Relaxed point defects in SiC (P63mc)

Each is one defect in a periodic cell, named by the atoms that it adds and removes. Nearby atoms may have rearranged, and its site needn't be the most stable one. Unless it was free, the lattice is the bulk crystal's, which may come from another functional.

Ag in place of one Si atom (AgC32Si31, charge -3), relaxed in r2SCAN:
64
Lattice="7.6885 2.6634 -5.0481 -1.5377 7.9901 -5.0481 7.6885 2.6634 5.0481" pbc="T T T"
C 4.609 9.776 -8.186
C 7.695 9.764 -8.179
Si 6.146 8.892 -7.551
Si 3.08 8.888 -7.544
C 7.677 6.479 -5.764
C 4.612 6.215 -5.658
C 3.121 8.878 -5.652
C 6.137 8.925 -5.658
C 9.258 8.894 -5.652
C 10.766 11.505 -5.653
Ag 7.701 4.434 -4.951
Si 0.02 7.115 -5.044
Si 3.078 7.099 -5.04
Si 6.17 7.118 -5.05
Si 9.195 7.1 -5.047
Si 4.618 9.777 -5.02
Si 7.701 9.753 -5.027
Si 10.766 9.764 -5.028
Si 12.288 12.456 -5.047
C 1.549 4.441 -3.145
C 4.609 4.438 -3.136
C 10.767 4.433 -3.131
C 3.076 7.101 -3.139
C 6.149 7.104 -3.137
C 9.214 7.1 -3.137
C 12.275 7.118 -3.145
C 7.686 9.745 -3.146
C 4.616 9.754 -3.144
C 10.756 9.77 -3.128
C 13.813 9.78 -3.147
C 7.689 4.437 -2.798
Si -0.007 3.574 -2.495
Si 3.074 3.551 -2.505
Si 6.16 3.561 -2.47
Si 9.216 3.555 -2.468
Si 1.539 6.209 -2.498
Si 4.619 6.21 -2.518
Si 7.683 6.2 -2.471
Si 10.748 6.21 -2.503
Si 3.08 8.878 -2.5
Si 6.15 8.878 -2.507
Si 9.22 8.868 -2.496
Si 12.297 8.881 -2.502
C 1.778 0.748 -0.715
C 13.605 6.092 -0.715
C 3.068 3.547 -0.61
C 6.107 3.549 -0.57
C 9.261 3.53 -0.569
C 4.613 6.213 -0.616
C 10.717 6.202 -0.609
C 7.669 6.252 -0.571
C 9.247 8.838 -0.603
C 6.149 8.884 -0.611
Si 3.074 1.75 0.004
Si 4.591 4.439 0.024
Si 7.683 4.441 -0.002
Si 10.781 4.432 0.022
Si 6.139 7.119 0.023
Si 9.218 7.091 0.027
Si 12.297 7.078 -0.001
C 7.685 4.44 1.91
C 10.78 4.451 1.903
Si 6.127 3.545 2.554
Si 9.245 3.54 2.553

Ag in place of one Si atom (AgC32Si31, charge -1, atomic moments summing to 1.2 μB), loosely relaxed in r2SCAN:
64
Lattice="7.6885 2.6634 -5.0481 -1.5377 7.9901 -5.0481 7.6885 2.6634 5.0481" pbc="T T T"
C 4.613 9.776 -8.182
C 7.696 9.762 -8.17
Si 3.081 8.882 -7.552
Si 6.148 8.887 -7.551
C 7.671 6.451 -5.772
C 4.61 6.216 -5.661
C 3.099 8.874 -5.659
C 6.138 8.912 -5.657
C 9.241 8.891 -5.658
C 10.762 11.522 -5.658
Ag 7.67 4.457 -4.958
Si 0.015 7.082 -5.016
Si 3.078 7.1 -5.034
Si 6.142 7.128 -5.041
Si 9.219 7.106 -5.034
Si 4.61 9.772 -5.023
Si 7.695 9.759 -5.02
Si 10.768 9.762 -5.025
Si 12.297 12.431 -5.03
C 13.813 9.78 -3.151
C 1.549 4.443 -3.146
C 4.618 4.437 -3.134
C 10.77 4.433 -3.123
C 3.077 7.101 -3.138
C 6.155 7.097 -3.137
C 9.216 7.097 -3.137
C 12.275 7.117 -3.148
C 7.687 9.748 -3.136
C 4.615 9.752 -3.144
C 10.757 9.768 -3.131
C 7.714 4.421 -2.837
Si 9.239 3.543 -2.452
Si -0.013 3.58 -2.532
Si 3.077 3.551 -2.508
Si 6.16 3.552 -2.468
Si 1.543 6.209 -2.504
Si 4.618 6.212 -2.514
Si 7.691 6.204 -2.469
Si 10.752 6.21 -2.504
Si 3.082 8.875 -2.503
Si 6.151 8.873 -2.506
Si 9.224 8.869 -2.504
Si 12.295 8.881 -2.507
C 1.739 0.769 -0.68
C 13.63 6.111 -0.719
C 3.068 3.546 -0.611
C 6.121 3.549 -0.57
C 9.26 3.532 -0.563
C 4.609 6.215 -0.618
C 7.677 6.239 -0.571
C 10.732 6.208 -0.61
C 6.151 8.885 -0.61
C 9.242 8.857 -0.611
Si 3.097 1.772 0.031
Si 4.595 4.445 0.02
Si 7.688 4.438 0.002
Si 10.775 4.436 0.028
Si 6.136 7.112 0.018
Si 9.222 7.099 0.024
Si 12.276 7.099 0.012
C 7.681 4.441 1.92
C 10.778 4.447 1.912
Si 6.119 3.547 2.516
Si 9.237 3.544 2.525

Ag in place of one Si atom (AgC32Si31, charge +1, atomic moments summing to 1.2 μB), loosely relaxed in r2SCAN:
64
Lattice="7.6885 2.6634 -5.0481 -1.5377 7.9901 -5.0481 7.6885 2.6634 5.0481" pbc="T T T"
C 4.614 9.773 -8.176
C 7.691 9.764 -8.18
Si 3.076 8.88 -7.554
Si 6.151 8.885 -7.553
C 4.612 6.214 -5.66
C 7.668 6.435 -5.735
C 3.105 8.872 -5.663
C 6.146 8.9 -5.663
C 9.227 8.889 -5.669
C 10.754 11.534 -5.669
Ag 7.693 4.437 -5.023
Si 4.566 4.454 -5.009
Si 0.021 7.062 -5.02
Si 3.076 7.101 -5.031
Si 6.115 7.135 -5.009
Si 9.257 7.107 -5.006
Si 4.615 9.768 -5.023
Si 7.688 9.761 -5.024
Si 10.78 9.758 -5.014
Si 12.314 12.399 -5.006
C 1.545 4.445 -3.141
C 4.606 4.442 -3.125
C 10.765 4.437 -3.132
C 3.074 7.103 -3.138
C 6.143 7.107 -3.125
C 9.22 7.098 -3.129
C 12.277 7.114 -3.144
C 7.687 9.749 -3.144
C 4.611 9.757 -3.14
C 10.759 9.768 -3.129
C 13.816 9.78 -3.145
C 7.69 4.438 -2.881
Si 3.068 3.549 -2.505
Si 6.123 3.544 -2.469
Si 9.253 3.535 -2.474
Si 1.54 6.214 -2.515
Si 4.606 6.218 -2.502
Si 7.68 6.241 -2.471
Si 10.757 6.211 -2.505
Si 3.076 8.875 -2.515
Si 6.15 8.883 -2.505
Si 9.225 8.874 -2.507
Si 12.296 8.881 -2.507
C 1.752 0.761 -0.692
C 13.64 6.12 -0.687
C 3.076 3.545 -0.61
C 9.234 3.546 -0.577
C 6.14 3.552 -0.572
C 4.61 6.215 -0.613
C 7.68 6.22 -0.575
C 10.741 6.206 -0.614
C 6.156 8.878 -0.611
C 9.245 8.855 -0.614
Si 3.12 1.776 0.029
Si 4.602 4.448 0.022
Si 7.687 4.439 0.025
Si 10.767 4.441 0.025
Si 6.137 7.106 0.022
Si 9.222 7.099 0.024
C 7.685 4.44 1.948
C 10.777 4.448 1.904
Si 6.116 3.545 2.503
Si 9.252 3.534 2.513
Si 7.675 6.247 2.502

Ag in place of one Si atom (AgC32Si31, charge +3), loosely relaxed in r2SCAN:
64
Lattice="7.6885 2.6634 -5.0481 -1.5377 7.9901 -5.0481 7.6885 2.6634 5.0481" pbc="T T T"
C 4.614 9.801 -8.187
C 7.676 9.794 -8.192
Si 3.071 8.894 -7.567
Si 6.144 8.892 -7.555
C 7.693 6.465 -5.69
C 3.07 8.886 -5.668
C 6.145 8.899 -5.675
C 9.243 8.922 -5.66
C 4.613 6.233 -5.642
C 10.785 11.583 -5.644
Si 3.038 7.138 -4.992
Si 6.133 7.153 -4.987
Si 9.24 7.17 -4.973
Si 4.644 9.78 -5.03
Si 7.693 9.764 -5.039
Si 10.777 9.785 -5.007
Si 12.382 12.315 -5.011
Si 4.345 4.614 -4.894
Ag 7.702 4.576 -4.788
C 4.625 9.744 -3.16
C 7.681 9.736 -3.163
C 4.596 4.447 -3.105
C 1.551 4.478 -3.112
C 10.778 4.461 -3.105
C 3.08 7.126 -3.114
C 6.148 7.094 -3.122
C 9.24 7.138 -3.099
C 12.322 7.102 -3.081
C 10.774 9.786 -3.118
C 13.821 9.775 -3.103
C 7.693 4.526 -2.767
Si 3.041 3.543 -2.483
Si 0 3.583 -2.529
Si 6.136 3.565 -2.467
Si 9.247 3.557 -2.464
Si 1.541 6.246 -2.494
Si 4.619 6.243 -2.472
Si 10.766 6.257 -2.476
Si 6.153 8.843 -2.502
Si 3.109 8.887 -2.48
Si 9.229 8.916 -2.498
Si 12.302 8.891 -2.491
Si 7.696 6.3 -2.42
C 9.263 3.548 -0.585
C 3.051 3.557 -0.592
C 6.138 3.556 -0.584
C 4.596 6.185 -0.588
C 10.772 6.22 -0.588
C 7.716 6.258 -0.563
C 6.143 8.679 -0.597
C 9.217 8.919 -0.602
Si 7.712 4.47 -0.055
Si 7.61 9.644 0.029
Si 4.634 4.449 0.06
Si 10.775 4.44 0.052
Si 6.15 7.007 0.079
Si 9.197 7.147 0.062
Si 3.34 1.941 0.151
C 7.691 4.517 1.798
C 10.739 4.438 1.959
Si 9.146 3.544 2.388
Si 6.235 3.555 2.402
C 8.429 3.107 4.048
C 6.968 3.118 4.063

Ag in place of one Si atom (AgC32Si31, charge -2, atomic moments summing to 0.6 μB), relaxed in r2SCAN:
64
Lattice="7.6885 2.6634 -5.0481 -1.5377 7.9901 -5.0481 7.6885 2.6634 5.0481" pbc="T T T"
C 4.613 9.781 -8.184
C 7.696 9.766 -8.181
Si 6.15 8.894 -7.554
Si 3.08 8.888 -7.547
C 7.661 6.449 -5.76
C 4.609 6.216 -5.659
C 3.124 8.876 -5.655
C 6.144 8.918 -5.658
C 9.244 8.885 -5.66
C 10.766 11.521 -5.66
Ag 7.697 4.433 -4.953
Si 0.033 7.109 -5.043
Si 3.075 7.102 -5.038
Si 6.145 7.124 -5.036
Si 9.214 7.093 -5.034
Si 4.62 9.774 -5.021
Si 7.698 9.758 -5.023
Si 10.768 9.763 -5.026
Si 12.303 12.443 -5.034
C 1.545 4.441 -3.14
C 4.609 4.44 -3.132
C 10.767 4.432 -3.133
C 3.075 7.102 -3.138
C 6.147 7.104 -3.132
C 9.212 7.094 -3.135
C 12.273 7.118 -3.146
C 7.686 9.745 -3.145
C 4.615 9.758 -3.141
C 10.755 9.77 -3.13
C 13.811 9.781 -3.145
C 7.691 4.437 -2.808
Si 3.073 3.549 -2.505
Si -0.014 3.57 -2.522
Si 6.157 3.564 -2.464
Si 9.221 3.554 -2.466
Si 1.537 6.211 -2.507
Si 4.615 6.213 -2.513
Si 7.679 6.202 -2.463
Si 10.749 6.206 -2.506
Si 3.078 8.879 -2.507
Si 6.151 8.88 -2.505
Si 9.22 8.868 -2.498
Si 12.293 8.882 -2.504
C 1.768 0.754 -0.709
C 13.622 6.119 -0.713
C 3.069 3.54 -0.61
C 6.111 3.546 -0.567
C 9.261 3.53 -0.57
C 4.612 6.215 -0.614
C 10.725 6.199 -0.61
C 7.672 6.251 -0.567
C 9.251 8.836 -0.606
C 6.156 8.888 -0.61
Si 3.086 1.742 0.005
Si 4.591 4.439 0.023
Si 7.685 4.44 -0.005
Si 10.775 4.434 0.025
Si 6.139 7.12 0.023
Si 9.221 7.091 0.027
Si 12.279 7.095 0.012
C 7.688 4.438 1.912
C 10.78 4.45 1.903
Si 6.127 3.553 2.526
Si 9.25 3.536 2.552

Ag in place of one Si atom (AgC32Si31, atomic moments summing to 1.8 μB), relaxed in r2SCAN:
64
Lattice="7.6885 2.6634 -5.0481 -1.5377 7.9901 -5.0481 7.6885 2.6634 5.0481" pbc="T T T"
C 4.611 9.771 -8.18
C 7.69 9.764 -8.177
Si 3.079 8.879 -7.553
Si 6.147 8.884 -7.552
C 4.614 6.213 -5.657
C 7.685 6.459 -5.738
C 3.105 8.874 -5.66
C 6.143 8.903 -5.661
C 9.238 8.897 -5.661
C 10.753 11.52 -5.661
Si 4.575 4.442 -5.021
Ag 7.691 4.437 -5.017
Si 0.016 7.069 -5.022
Si 3.078 7.1 -5.033
Si 6.128 7.133 -5.021
Si 9.243 7.124 -5.021
Si 4.615 9.77 -5.024
Si 7.691 9.76 -5.027
Si 10.769 9.762 -5.024
Si 12.291 12.403 -5.021
C 1.547 4.446 -3.143
C 4.608 4.441 -3.129
C 10.766 4.437 -3.128
C 3.076 7.101 -3.14
C 6.146 7.105 -3.129
C 9.22 7.101 -3.132
C 12.281 7.113 -3.144
C 7.687 9.748 -3.143
C 4.611 9.753 -3.143
C 10.761 9.767 -3.13
C 13.819 9.777 -3.144
C 7.687 4.439 -2.881
Si 6.129 3.544 -2.474
Si 9.244 3.54 -2.474
Si -0.005 3.582 -2.53
Si 3.071 3.551 -2.505
Si 1.544 6.215 -2.507
Si 4.61 6.216 -2.505
Si 7.683 6.236 -2.474
Si 10.756 6.214 -2.504
Si 3.078 8.871 -2.507
Si 6.148 8.88 -2.505
Si 9.226 8.874 -2.505
Si 12.298 8.88 -2.503
C 1.757 0.761 -0.691
C 13.625 6.094 -0.69
C 3.073 3.549 -0.609
C 9.232 3.547 -0.575
C 6.137 3.554 -0.574
C 4.611 6.215 -0.612
C 7.679 6.224 -0.574
C 10.738 6.207 -0.613
C 6.15 8.88 -0.609
C 9.243 8.853 -0.612
Si 3.112 1.777 0.026
Si 4.601 4.447 0.022
Si 7.684 4.441 0.029
Si 10.77 4.438 0.022
Si 6.137 7.107 0.021
Si 9.223 7.097 0.025
C 7.685 4.44 1.949
C 10.778 4.447 1.905
Si 6.121 3.539 2.518
Si 9.252 3.536 2.517

Ag in place of one Si atom (AgC32Si31, charge +2, atomic moments summing to 0.6 μB), loosely relaxed in r2SCAN:
64
Lattice="7.6885 2.6634 -5.0481 -1.5377 7.9901 -5.0481 7.6885 2.6634 5.0481" pbc="T T T"
C 4.612 9.767 -8.183
C 7.688 9.762 -8.181
Si 3.074 8.874 -7.566
Si 6.149 8.875 -7.561
C 4.608 6.216 -5.669
C 7.683 6.423 -5.748
C 3.085 8.871 -5.674
C 6.146 8.883 -5.674
C 9.223 8.893 -5.678
C 10.748 11.534 -5.677
Ag 7.683 4.441 -5.029
Si 4.569 4.464 -5.009
Si -0.001 7.059 -5.01
Si 3.07 7.104 -5.033
Si 6.106 7.126 -5.009
Si 9.263 7.117 -5.009
Si 4.605 9.766 -5.027
Si 7.685 9.764 -5.028
Si 10.78 9.755 -5.02
Si 12.306 12.388 -5.008
C 1.548 4.447 -3.151
C 12.283 7.114 -3.153
C 4.611 9.75 -3.151
C 13.82 9.775 -3.153
C 4.61 4.442 -3.132
C 10.766 4.44 -3.133
C 3.075 7.102 -3.145
C 6.146 7.102 -3.132
C 9.224 7.102 -3.136
C 7.685 9.748 -3.149
C 10.761 9.766 -3.139
C 7.695 4.434 -2.892
Si 6.122 3.535 -2.48
Si 9.259 3.531 -2.476
Si 3.072 3.551 -2.514
Si 1.543 6.215 -2.522
Si 4.607 6.217 -2.507
Si 7.688 6.246 -2.479
Si 10.764 6.216 -2.514
Si 3.077 8.872 -2.521
Si 6.148 8.878 -2.513
Si 9.227 8.879 -2.518
Si 12.297 8.88 -2.515
C 1.721 0.781 -0.686
C 13.654 6.113 -0.7
C 6.147 3.547 -0.584
C 9.233 3.546 -0.585
C 3.077 3.552 -0.621
C 4.613 6.213 -0.621
C 7.689 6.218 -0.585
C 10.756 6.214 -0.626
C 6.15 8.875 -0.62
C 9.236 8.871 -0.627
Si 3.111 1.797 0.039
Si 4.606 4.448 0.014
Si 7.688 4.438 0.015
Si 10.763 4.442 0.02
Si 6.138 7.102 0.014
Si 9.221 7.107 0.021
C 7.685 4.44 1.939
C 10.777 4.448 1.9
Si 6.118 3.538 2.487
Si 9.251 3.535 2.492
Si 7.682 6.247 2.487
